Relaxed structures from a DFT study of gaseous TaFCl4; name: tetrachlorofluorotantalum

They can include metastable forms and fragments. An ion may have rearranged or come apart. Learned potentials proposed many of the starting structures.

The neutral form of TaFCl4 (4 Cl, 1 F and 1 Ta atoms, singlet), relaxed in ωB97X-D3(BJ):
6
pbc="F F F"
Ta 0.017 0.006 -0.046
F 0.656 0.234 -1.793
Cl -2.092 -0.059 -0.879
Cl -0.775 -0.276 2.108
Cl 1.237 -1.9 0.099
Cl 0.957 1.994 0.51

The cation of TaFCl4 (4 Cl, 1 F and 1 Ta atoms, charge +1, doublet), relaxed in ωB97X-D3(BJ):
6
pbc="F F F"
Ta 0.216 0.031 -0.129
F 0.404 0.301 -1.925
Cl -2.122 -0.086 -0.574
Cl -1.209 -0.294 1.789
Cl 1.462 -1.761 0.171
Cl 1.249 1.809 0.668

The anion of TaFCl4 (4 Cl, 1 F and 1 Ta atoms, charge -1, doublet), relaxed in ωB97X-D3(BJ):
6
pbc="F F F"
Ta 0.005 0.068 -0.072
F 0.094 1.354 -1.427
Cl -2.148 -0.613 -0.927
Cl -0.936 0.488 2.029
Cl 0.821 -2.114 -0.304
Cl 2.165 0.818 0.702
